Relaxed surfaces of H6Cs2Sn (Fm-3m)

Miller indices refer to the conventional cell with roughly a = 8.9 Å. A slab's termination, or an adsorbate's site, needn't be the most stable one. Unless it was free, the lattice is the bulk crystal's, which may come from another functional.

A (311) slab (16 Cs, 48 H and 8 Sn atoms), relaxed in r2SCAN:
72
Lattice="10.9481 0 0 3.6494 12.1036 0 0 0 27.161" pbc="T T F"
Sn 10.7 0.077 8.098
H 3.909 7.177 8.413
H 3.226 6.884 8.509
H 1.189 0.98 8.67
H 4.102 10.635 8.668
Cs 7.032 1.176 8.925
Cs 9.145 7.15 9.027
H 8.065 4.187 9.186
H 9.927 10.198 9.208
H 11.987 6.28 9.679
H 9.965 0.298 9.758
H 5.721 3.496 10.319
Cs 10.929 3.457 10.276
H 6.53 6.064 10.347
Cs 12.705 9.215 10.286
H 7.612 9.481 10.371
H 8.357 12.064 10.351
Sn 7.234 4.43 10.855
Sn 9.103 10.451 10.878
H 8.008 2.798 11.401
H 8.785 5.32 11.446
H 10.644 11.383 11.43
Cs 3.569 5.536 11.483
H 9.897 8.851 11.469
Cs 5.484 11.541 11.508
H 2.558 2.541 11.855
H 4.391 8.568 11.881
H 6.499 4.635 12.564
H 8.365 10.686 12.587
Cs 5.48 1.649 12.929
Cs 7.322 7.695 12.947
H 11.235 1.846 13.017
H 11.999 4.372 13.031
H 13.831 10.402 13.042
H 13.071 7.876 13.054
Sn 1.819 2.758 13.567
Sn 3.655 8.795 13.594
H 2.591 1.152 14.119
H 3.351 3.677 14.107
H 4.423 7.181 14.13
H 5.187 9.707 14.144
Cs 9.1 3.858 14.214
Cs 10.942 9.905 14.232
H 8.057 0.867 14.574
H 9.923 6.919 14.597
H 1.083 2.985 15.28
H 2.916 9.012 15.306
Cs 10.938 0.012 15.653
H 5.778 0.171 15.731
H 6.525 2.702 15.692
Cs 1.905 6.017 15.678
H 7.637 6.233 15.715
H 8.414 8.755 15.76
Sn 7.32 1.102 16.283
Sn 9.189 7.124 16.305
H 8.81 2.073 16.79
H 9.892 5.489 16.814
H 10.701 8.057 16.842
H 11.715 11.593 16.81
Cs 3.717 2.339 16.875
Cs 5.493 8.097 16.885
H 6.457 11.256 17.403
H 4.436 5.273 17.482
H 6.495 1.355 17.953
H 8.358 7.367 17.975
Cs 7.277 4.403 18.134
Cs 9.391 10.378 18.236
H 1.372 0.918 18.493
H 4.285 10.573 18.491
H 1.565 4.377 18.748
H 2.248 4.669 18.652
Sn 5.723 11.476 19.063

A (311) slab (8 Cs, 24 H and 4 Sn atoms), relaxed in r2SCAN with the first 13 atoms held:
36
Lattice="6.3209 0 0 -3.1605 10.482 0 0 0 27.051" pbc="T T F"
H 1.838 2.149 12.013
H 4.483 2.149 12.013
Cs 0 7.623 12.123
H 3.16 7.468 12.453
H 3.16 0.156 13.141
Cs 0 0 13.471
H 1.838 5.474 13.58
H 4.483 5.474 13.58
Sn 3.16 6.67 14.144
H -1.838 7.866 14.708
H 1.838 7.866 14.708
Cs 3.16 2.859 14.818
H 0 2.703 15.148
H -1.268 4.24 8.349
H 1.268 4.24 8.349
Sn 0 5.322 9.074
H -1.27 6.592 9.313
H 1.27 6.592 9.313
Cs 0 1.537 9.355
H 3.16 1.73 9.766
H 0 4.643 10.698
Cs 3.16 4.662 10.843
H -1.343 10.216 10.948
H 1.343 10.216 10.948
Sn 3.16 0.921 11.438
H 3.16 5.882 15.855
H 1.313 0.704 16.255
H 5.008 0.704 16.255
Cs 0 5.791 16.262
Sn 0 1.92 16.848
H 1.349 3.063 17.4
H 4.972 3.063 17.4
Cs 3.16 8.598 17.43
H 0 8.321 18.108
H 0 1.013 18.505
Cs 3.16 0.803 18.63

A (331) slab (10 Cs, 30 H and 5 Sn atoms), relaxed in r2SCAN:
45
Lattice="6.3209 0 0 3.1605 13.7761 0 0 0 26.1106" pbc="T T F"
H 3.532 13.768 7.336
H 9.11 13.768 7.336
Cs 6.321 7.511 8.413
Sn 3.16 5.116 8.59
H 3.16 7.174 8.632
Cs 6.321 2.926 9.49
H 3.16 3.192 9.499
H 1.802 5.361 9.79
H 4.519 5.361 9.79
H 4.98 9.942 9.773
H 7.662 9.942 9.773
H 6.321 12.056 10.712
Cs 3.16 12.238 10.667
Sn 6.321 10.224 11.024
H 6.321 8.381 11.403
Cs 3.16 8.002 11.511
H 1.311 1.1 11.774
H 5.01 1.1 11.774
H 4.999 10.477 12.347
H 7.643 10.477 12.347
Cs 3.16 3.62 12.433
H 6.321 3.262 12.564
Sn 6.321 1.45 13.055
H 3.16 13.414 13.546
Cs 6.321 13.056 13.678
H 1.839 6.2 13.764
H 4.482 6.2 13.764
H 1.311 1.8 14.336
H 5.01 1.8 14.336
Cs 6.321 8.674 14.599
H 3.16 8.295 14.708
Sn 3.16 6.453 15.087
Cs 6.321 4.438 15.444
H 3.16 4.621 15.398
H 1.82 6.735 16.338
H 4.501 6.735 16.338
H 4.963 11.315 16.321
H 7.679 11.315 16.321
H 6.321 13.484 16.611
Cs 3.16 13.75 16.62
H 6.321 9.502 17.478
Sn 6.321 11.561 17.521
Cs 3.16 9.166 17.697
H 5.95 2.909 18.774
H 6.692 2.909 18.774

A (211) slab (24 Cs, 72 H and 12 Sn atoms), relaxed in r2SCAN:
108
Lattice="12.6418 0 0 0 15.483 0 0 0 27.3281" pbc="T T F"
Sn 0 15.218 8.057
Cs 0 11.324 8.246
Cs 6.321 11.605 8.387
H 3.175 11.39 8.492
H 9.467 11.39 8.492
H 5.95 3.108 8.583
H 6.692 3.108 8.583
H 1.28 0.74 8.804
H 11.362 0.74 8.804
H 1.844 9.175 9.249
H 10.798 9.175 9.249
H 4.526 9.202 9.28
H 8.115 9.202 9.28
H 6.321 14.391 9.547
H 0 14.184 9.565
Sn 3.17 10.249 9.988
Sn 9.472 10.249 9.988
Cs 3.166 6.418 10.082
Cs 9.476 6.418 10.082
Cs 3.309 14.117 10.097
Cs 9.332 14.117 10.097
H 6.321 6.237 10.306
H 0 6.287 10.319
H 1.832 11.34 10.737
H 10.81 11.34 10.737
H 4.47 11.347 10.783
H 8.172 11.347 10.783
H 1.349 4.097 11.099
H 4.972 4.057 11.097
H 7.67 4.057 11.097
H 11.293 4.097 11.099
H 3.155 9.184 11.529
H 9.487 9.184 11.529
Cs 6.321 1.244 11.746
Cs 0 1.331 11.793
Sn 6.321 5.122 11.797
Sn 0 5.157 11.797
Cs 0 9.014 11.906
Cs 6.321 9.002 11.907
H 3.172 1.048 12.105
H 9.47 1.048 12.105
H 4.999 6.227 12.574
H 7.643 6.227 12.574
H 1.321 6.252 12.589
H 11.321 6.252 12.589
H 1.852 14.39 12.916
H 4.49 14.39 12.93
H 8.152 14.39 12.93
H 10.79 14.39 12.916
H 0 4.099 13.355
H 6.321 4.086 13.362
Sn 3.168 0 13.664
Sn 9.474 0 13.664
Cs 3.159 3.902 13.671
Cs 9.483 3.902 13.671
Cs 3.159 11.581 13.657
Cs 9.483 11.581 13.657
H 0 11.384 13.973
H 6.321 11.397 13.966
H 1.852 1.093 14.412
H 4.49 1.093 14.398
H 8.152 1.093 14.398
H 10.79 1.093 14.412
H 1.321 9.231 14.739
H 11.321 9.231 14.739
H 4.999 9.256 14.754
H 7.643 9.256 14.754
H 3.172 14.435 15.223
H 9.47 14.435 15.223
Cs 0 6.469 15.422
Cs 6.321 6.481 15.421
Sn 0 10.326 15.531
Sn 6.321 10.361 15.531
Cs 0 14.152 15.535
Cs 6.321 14.239 15.582
H 3.155 6.299 15.799
H 9.487 6.299 15.799
H 1.349 11.386 16.229
H 4.972 11.426 16.231
H 7.67 11.426 16.231
H 11.293 11.386 16.229
H 4.47 4.136 16.546
H 8.172 4.136 16.546
H 1.832 4.143 16.591
H 10.81 4.143 16.591
H 0 9.196 17.009
H 6.321 9.246 17.022
Cs 3.309 1.366 17.231
Cs 9.332 1.366 17.231
Cs 3.166 9.066 17.246
Cs 9.476 9.066 17.246
Sn 3.17 5.234 17.34
Sn 9.472 5.234 17.34
H 6.321 1.092 17.781
H 0 1.299 17.763
H 4.526 6.281 18.049
H 8.115 6.281 18.049
H 1.844 6.308 18.079
H 10.798 6.308 18.079
H 1.28 14.743 18.524
H 11.362 14.743 18.524
H 5.95 12.375 18.746
H 6.692 12.375 18.746
H 3.175 4.093 18.836
H 9.467 4.093 18.836
Cs 6.321 3.878 18.941
Cs 0 4.16 19.082
Sn 0 0.265 19.271

A (551) slab (18 Cs, 54 H and 9 Sn atoms), relaxed in r2SCAN:
81
Lattice="6.3209 0 0 3.1605 22.5702 0 0 0 27.0197" pbc="T T F"
H 5.95 8.906 7.704
H 6.692 8.906 7.704
Cs 3.16 2.449 8.142
Sn 6.321 0.054 8.187
H 6.321 2.124 8.361
H 4.541 13.539 8.53
H 8.101 13.539 8.53
Cs 6.321 20.381 8.887
H 3.16 20.673 8.963
H 1.361 0.231 9.396
H 4.96 0.231 9.396
H 3.16 15.567 9.588
Cs 6.321 15.815 9.596
H 1.819 4.78 9.704
H 4.502 4.78 9.704
Sn 3.16 13.706 9.724
H 3.16 11.864 10.083
Cs 6.321 11.655 10.157
H 3.16 6.809 10.823
Cs 6.321 6.994 10.812
H 5.01 18.355 10.939
H 7.632 18.355 10.939
Sn 3.16 4.949 10.969
H 4.479 13.883 11.106
H 8.163 13.883 11.106
H 3.16 3.08 11.201
Cs 6.321 2.689 11.277
Cs 3.16 20.786 11.921
H 6.321 20.412 11.958
H 5.007 9.55 12.19
H 7.635 9.55 12.19
H 1.841 5.09 12.308
H 4.48 5.09 12.308
Sn 6.321 18.562 12.262
H 6.321 16.714 12.536
Cs 3.16 16.326 12.608
Cs 3.16 11.979 13.163
H 6.321 11.585 13.252
H 1.323 0.704 13.458
H 4.998 0.704 13.458
Sn 6.321 9.736 13.51
H 4.998 18.768 13.562
H 7.644 18.768 13.562
H 6.321 7.887 13.768
Cs 3.16 7.493 13.856
Cs 3.16 3.146 14.411
H 6.321 2.759 14.484
H 4.48 14.382 14.712
H 8.162 14.382 14.712
Sn 6.321 0.911 14.757
H 5.007 9.922 14.829
H 7.635 9.922 14.829
Cs 6.321 21.257 15.099
H 3.16 21.631 15.061
Cs 6.321 16.783 15.742
H 3.16 16.392 15.819
H 1.842 5.589 15.913
H 4.479 5.589 15.913
H 1.311 1.117 16.081
H 5.01 1.117 16.081
Sn 3.16 14.524 16.051
Cs 6.321 12.479 16.208
H 3.16 12.663 16.196
H 3.16 7.609 16.936
Cs 6.321 7.818 16.863
Sn 3.16 5.766 17.296
H 4.502 14.693 17.316
H 8.14 14.693 17.316
Cs 6.321 3.657 17.424
H 3.16 3.906 17.432
H 4.96 19.242 17.624
H 7.682 19.242 17.624
H 6.321 21.37 18.057
Cs 3.16 21.661 18.133
H 1.78 5.933 18.489
H 4.541 5.933 18.489
H 6.321 17.348 18.658
Sn 6.321 19.418 18.833
Cs 3.16 17.023 18.877
H 5.95 10.567 19.316
H 6.692 10.567 19.316
